Relaxed surfaces of Li4WO5 (C2/c)

Miller indices refer to the conventional cell with roughly a = 8.9 Å, b = 5.9 Å, c = 7.9 Å, beta = 98.6°. A slab's termination, or an adsorbate's site, needn't be the most stable one. Unless it was free, the lattice is the bulk crystal's, which may come from another functional.

A (001) slab (16 Li, 20 O and 4 W atoms), relaxed in r2SCAN:
40
Lattice="5.3239 0 0 2.1079 4.8888 0 0 0 29.4844" pbc="T T F"
O 1.858 3.544 7.497
Li 3.804 0.04 7.6
O 4.456 4.022 8.237
Li 5.625 2.508 8.264
O 3.971 1.529 8.747
W 2.947 3.099 8.85
Li 2.437 0.39 9.729
O 1.526 2.064 9.659
O 2.913 4.186 10.326
Li 5.204 1.035 10.393
O 3.5 0.025 11.339
Li 6.582 3.156 11.273
O 4.961 2.117 12.033
Li 3.974 3.827 11.986
W 3.505 1.139 12.787
O 2.496 2.676 12.799
O 2.027 0.184 13.528
Li 0.846 1.774 13.579
O 4.532 0.708 14.231
Li 2.55 4.031 14.293
Li 4.999 4.438 15.192
O 6.233 2.872 15.253
Li 4.596 1.806 15.906
O 3.414 3.396 15.957
O 2.945 0.904 16.686
W 1.937 2.441 16.697
O 5.804 1.463 17.452
Li 3.575 4.642 17.498
O 1.941 3.555 18.145
Li 4.184 0.424 18.211
Li 5.561 2.545 19.091
O 4.637 4.282 19.158
O 3.916 1.516 19.825
Li 3.005 3.19 19.755
W 2.495 0.481 20.634
O 1.471 2.051 20.737
Li 5.14 1.072 21.22
O 3.094 4.447 21.247
Li 1.637 3.539 21.885
O 3.584 0.036 21.988

A (111) slab (24 Li, 30 O and 6 W atoms), relaxed in r2SCAN:
60
Lattice="5.3239 0 0 2.2209 9.5869 0 0 0 26.86" pbc="T T F"
Li 2.226 5.41 7.524
O 3.52 4.076 7.874
O 3.094 6.938 8.059
Li 5.124 2.981 8.272
Li 4.651 5.575 8.503
O 1.388 1.83 8.619
O 6.357 4.473 8.649
W 2.452 3.202 9.103
Li 3.165 0.296 9.202
O 3.919 2.053 9.472
O 6.887 8.719 9.502
W 3.002 7.551 9.75
Li 0.288 0.792 9.888
O 4.486 6.362 10.211
O 4.074 8.971 10.234
Li 6.079 5.161 10.58
O 2.402 3.737 10.84
Li 5.683 7.777 10.777
O 2.01 6.625 11.009
Li 4.08 2.567 11.382
Li 3.478 5.344 11.508
O 5.567 1.257 11.847
O 5.097 4.144 12.018
Li 1.894 0.072 12.12
Li 1.492 2.757 12.324
O 5.745 8.52 12.631
O 3.095 1.54 12.722
Li 2.049 7.069 12.989
W 4.557 0.361 13.099
O 3.625 5.836 13.427
O 2.929 8.79 13.433
W 5.101 4.679 13.761
Li 4.505 7.558 13.871
O 1.239 3.5 14.138
O 6.134 6.106 14.229
Li 2.842 2.282 14.536
Li 2.44 4.968 14.74
O 4.561 0.896 14.842
O 4.09 3.782 15.013
Li 3.077 9.283 15.352
Li 5.577 2.472 15.478
O 4.545 8.001 15.851
O 1.931 1.302 16.02
Li 6.195 6.849 16.083
Li 5.799 9.465 16.28
O 2.481 5.655 16.626
O 2.069 8.264 16.649
Li 4.046 4.248 16.972
W 3.552 7.075 17.11
O 5.738 2.986 17.388
O 4.992 5.907 17.358
Li 1.168 4.743 17.658
W 1.882 1.838 17.757
O 3.301 0.566 18.211
O 2.945 3.209 18.241
Li 7.228 9.051 18.357
Li 4.534 2.059 18.588
O 3.461 7.689 18.801
O 0.814 0.964 18.986
Li 4.328 9.216 19.336

A (100) slab (24 Li, 30 O and 6 W atoms), relaxed in r2SCAN:
60
Lattice="5.8518 0 0 0 7.9119 0 0 0 26.9987" pbc="T T F"
Li 1.952 1.909 7.563
O 3.784 1.859 7.608
O 2.067 5.815 7.608
Li 3.9 5.865 7.563
O 0.977 3.373 8.193
O 4.875 7.329 8.193
Li 4.918 3.162 8.379
Li 0.934 7.118 8.379
W 3.906 0.691 9.042
W 1.946 4.647 9.042
O 2.027 0.653 9.051
O 3.824 4.609 9.051
O 4.879 1.964 9.951
O 0.973 5.92 9.951
Li 0.992 1.999 10.183
Li 4.859 5.954 10.183
O 2 3.613 10.684
O 3.852 7.569 10.684
Li 3.927 3.531 10.839
Li 1.925 7.487 10.839
Li 4.828 1.028 11.741
Li 1.024 4.984 11.741
O 0.971 0.977 11.878
O 4.881 4.933 11.878
Li 1.978 2.567 12.5
Li 3.873 6.523 12.5
O 3.954 2.59 12.666
O 1.897 6.546 12.666
O 0.866 3.925 13.499
W 4.878 3.925 13.499
W 0.974 7.881 13.499
O 4.986 7.881 13.499
O 1.897 1.304 14.333
O 3.954 5.26 14.333
Li 3.873 1.328 14.499
Li 1.978 5.284 14.499
O 4.881 2.918 15.12
O 0.971 6.874 15.12
Li 1.024 2.866 15.258
Li 4.828 6.822 15.258
Li 1.925 0.363 16.16
Li 3.927 4.319 16.16
O 3.852 0.281 16.315
O 2 4.237 16.315
Li 4.859 1.896 16.816
Li 0.992 5.852 16.816
O 0.973 1.931 17.047
O 4.879 5.887 17.047
O 3.824 3.241 17.948
O 2.027 7.197 17.948
W 1.946 3.204 17.956
W 3.906 7.16 17.956
Li 0.934 0.733 18.62
Li 4.918 4.689 18.62
O 4.875 0.521 18.805
O 0.977 4.477 18.805
O 2.067 2.036 19.391
Li 3.9 1.986 19.435
Li 1.952 5.942 19.435
O 3.784 5.992 19.391

A (311) slab (40 Li, 50 O and 10 W atoms), relaxed in r2SCAN:
100
Lattice="9.8408 0 0 -4.6813 8.6554 0 0 0 28.666" pbc="T T F"
Li 2.189 5.195 7.603
O 3.896 4.936 8.341
O 1.079 6.475 8.376
O 1.186 3.889 8.62
O -1.521 5.54 8.728
O 5.312 7.281 8.853
W 0.122 5.231 9.354
Li -2.791 6.761 9.39
Li 2.913 3.552 9.524
Li 4.26 8.571 9.592
W 4.466 5.894 9.742
Li 0.61 2.559 9.864
Li 1.517 7.52 9.896
Li 3.562 0.612 9.982
Li 7.414 4.111 10.059
O -0.581 3.837 10.545
O 6.091 5.449 10.51
O 3.327 7.192 10.496
O 5.288 0.413 10.606
O 2.331 1.905 10.58
O -0.157 1.048 10.887
O 0.618 6.128 10.907
O -2.162 7.969 10.925
O 3.652 4.605 10.95
O 6.597 2.705 11.176
W 1.416 0.582 11.692
Li 8.457 2.449 11.699
Li 2.418 5.833 11.747
Li 5.354 4.11 11.808
Li -0.462 7.37 11.903
W 5.783 1.312 12.108
Li 2.914 3.137 12.079
Li -3.014 6.397 12.101
Li -0.063 4.726 12.158
Li 3.814 8.018 12.276
O -4.099 7.916 12.739
O 7.386 0.861 12.871
O 4.635 2.536 12.899
O 1.697 4.409 13.039
O -1.327 5.992 13.036
O 1.914 1.486 13.187
O 0.239 8.619 13.228
O -0.986 3.383 13.421
O 6.101 5.034 13.416
O 3.042 6.662 13.451
Li 3.722 1.212 14.109
W -2.103 4.647 14.141
Li 4.879 6.416 14.095
Li 0.742 2.783 14.207
Li 1.895 8.133 14.161
Li 8.075 1.822 14.505
W 2.233 5.308 14.524
Li -0.612 7.172 14.459
Li 1.089 0.087 14.557
Li 5.091 3.539 14.571
O 6.928 3.293 15.215
O 1.116 6.572 15.244
O 3.87 4.921 15.25
O -0.11 1.336 15.438
O -1.784 8.468 15.479
O 1.457 3.963 15.63
O -1.568 5.545 15.627
O 7.265 0.438 15.795
O 5.335 7.419 15.767
O 4.229 2.039 15.927
Li 6.156 1.937 16.39
Li 0.193 5.228 16.508
Li 3.144 3.558 16.565
Li -2.784 6.818 16.587
W 4.187 8.643 16.558
Li 0.592 2.585 16.763
Li 7.553 4.122 16.919
Li 4.616 5.845 16.858
W 3.395 0.717 16.974
Li 1.513 7.506 16.967
O 3.374 7.25 17.49
O 2.292 1.986 17.741
O 6.318 5.35 17.716
O 4.968 0.251 17.779
O -0.488 3.827 17.759
O -0.477 0.886 18.06
O 0.711 6.118 18.121
O -2.201 8.05 18.086
O 6.643 2.763 18.17
O 3.88 4.506 18.156
Li 2.557 5.844 18.607
Li 1.249 0.687 18.684
Li 8.454 2.435 18.77
Li -0.481 7.396 18.802
W 5.504 4.06 18.924
Li 5.711 1.384 19.074
Li -2.783 6.403 19.142
Li 2.921 3.194 19.276
W 0.008 4.724 19.312
O 4.658 2.673 19.813
O 1.65 4.415 19.938
O -1.056 6.066 20.046
O -0.95 3.48 20.29
O 6.074 5.019 20.325
Li -2.06 4.76 21.063
